Relaxed structures: Al0.9375Ga0.0625N/GaN on Al0.6875Ga0.3125N(10−10)

Each layer is strained to the substrate's lattice, and an alloy is one quasirandom cell.

A superlattice of the two layers (Al30Ga34N64), relaxed in r2SCAN:
128
Lattice="10.072 0 0 0 6.254 0 0 0 21.9023" pbc="T T T"
N 0.621 1.564 0.93
Al 3.76 1.561 0.899
N 5.654 1.56 0.927
Al 8.796 1.559 0.89
N 0.621 4.69 0.93
Al 3.76 4.693 0.899
N 5.654 4.694 0.927
Al 8.796 4.695 0.89
N 8.163 3.127 1.725
Al 1.24 0 1.792
N 3.144 0 1.779
Al 6.277 0 1.791
N 8.184 0 1.776
Al 1.254 3.127 1.783
N 3.155 3.127 1.774
Al 6.266 3.127 1.785
N 0.632 0 3.582
Al 3.757 0 3.569
N 5.662 0 3.577
Al 8.793 0 3.568
N 0.692 3.127 3.58
Al 3.755 3.127 3.57
N 5.668 3.127 3.578
Ga 8.799 3.127 3.564
N 8.167 1.53 4.471
Al 1.251 1.558 4.466
N 3.157 1.561 4.456
Al 6.263 1.561 4.464
Al 1.251 4.696 4.466
N 3.157 4.693 4.456
Al 6.263 4.693 4.464
N 8.167 4.724 4.471
Al 3.758 1.565 6.246
Al 8.793 1.564 6.245
Al 3.758 4.689 6.246
Al 8.793 4.69 6.245
N 0.632 1.563 6.253
N 5.663 1.566 6.255
N 0.632 4.691 6.253
N 5.663 4.688 6.255
Al 1.249 0 7.131
N 3.156 0 7.125
Al 6.263 0 7.135
N 8.166 0 7.09
Al 1.237 3.127 7.137
N 3.146 3.127 7.127
Al 6.274 3.127 7.138
N 8.188 3.127 7.129
N 0.688 0 8.931
Al 3.758 0 8.918
N 5.664 0 8.931
Ga 8.8 0 8.924
N 0.63 3.127 8.93
Al 3.76 3.127 8.915
N 5.659 3.127 8.926
Al 8.796 3.127 8.918
Al 1.253 1.57 9.812
N 3.146 1.566 9.782
Al 6.264 1.567 9.811
N 8.155 1.601 9.808
Al 1.253 4.684 9.812
N 3.146 4.687 9.782
Al 6.264 4.687 9.811
N 8.155 4.653 9.808
N 0.666 1.564 11.595
Ga 3.767 1.564 11.634
N 5.699 1.564 11.6
Ga 8.803 1.569 11.641
N 0.666 4.69 11.595
Ga 3.767 4.69 11.634
N 5.699 4.69 11.6
Ga 8.803 4.685 11.641
Ga 1.245 0 12.571
N 3.174 0 12.593
Ga 6.283 0 12.572
N 8.212 0 12.593
Ga 1.245 3.127 12.574
N 3.174 3.127 12.594
Ga 6.282 3.127 12.575
N 8.211 3.127 12.606
N 0.656 0 14.416
Ga 3.768 0 14.434
N 5.692 0 14.416
Ga 8.803 0 14.436
N 0.657 3.127 14.418
Ga 3.767 3.127 14.436
N 5.691 3.127 14.418
Ga 8.804 3.127 14.442
Ga 1.25 1.563 15.376
N 3.174 1.563 15.394
Ga 6.285 1.563 15.377
N 8.21 1.562 15.396
Ga 1.25 4.691 15.376
N 3.174 4.691 15.394
Ga 6.285 4.691 15.377
N 8.21 4.691 15.396
N 0.657 1.564 17.22
Ga 3.768 1.564 17.238
N 5.692 1.564 17.22
Ga 8.804 1.563 17.238
N 0.657 4.691 17.22
Ga 3.768 4.69 17.238
N 5.692 4.69 17.22
Ga 8.804 4.691 17.238
Ga 1.252 0 18.178
N 3.175 0 18.197
Ga 6.286 0 18.178
N 8.21 0 18.194
Ga 1.251 3.127 18.179
N 3.175 3.127 18.198
Ga 6.287 3.127 18.179
N 8.211 3.127 18.196
N 0.659 0 20.02
Ga 3.765 0 20.041
N 5.694 0 20.02
Ga 8.802 0 20.035
N 0.658 3.127 20.022
Ga 3.766 3.127 20.043
N 5.695 3.127 20.022
Ga 8.801 3.127 20.04
Ga 1.25 1.563 20.982
N 3.185 1.563 21.016
Ga 6.286 1.562 20.982
N 8.221 1.56 21.009
Ga 1.25 4.691 20.982
N 3.185 4.691 21.016
Ga 6.286 4.692 20.982
N 8.221 4.694 21.009
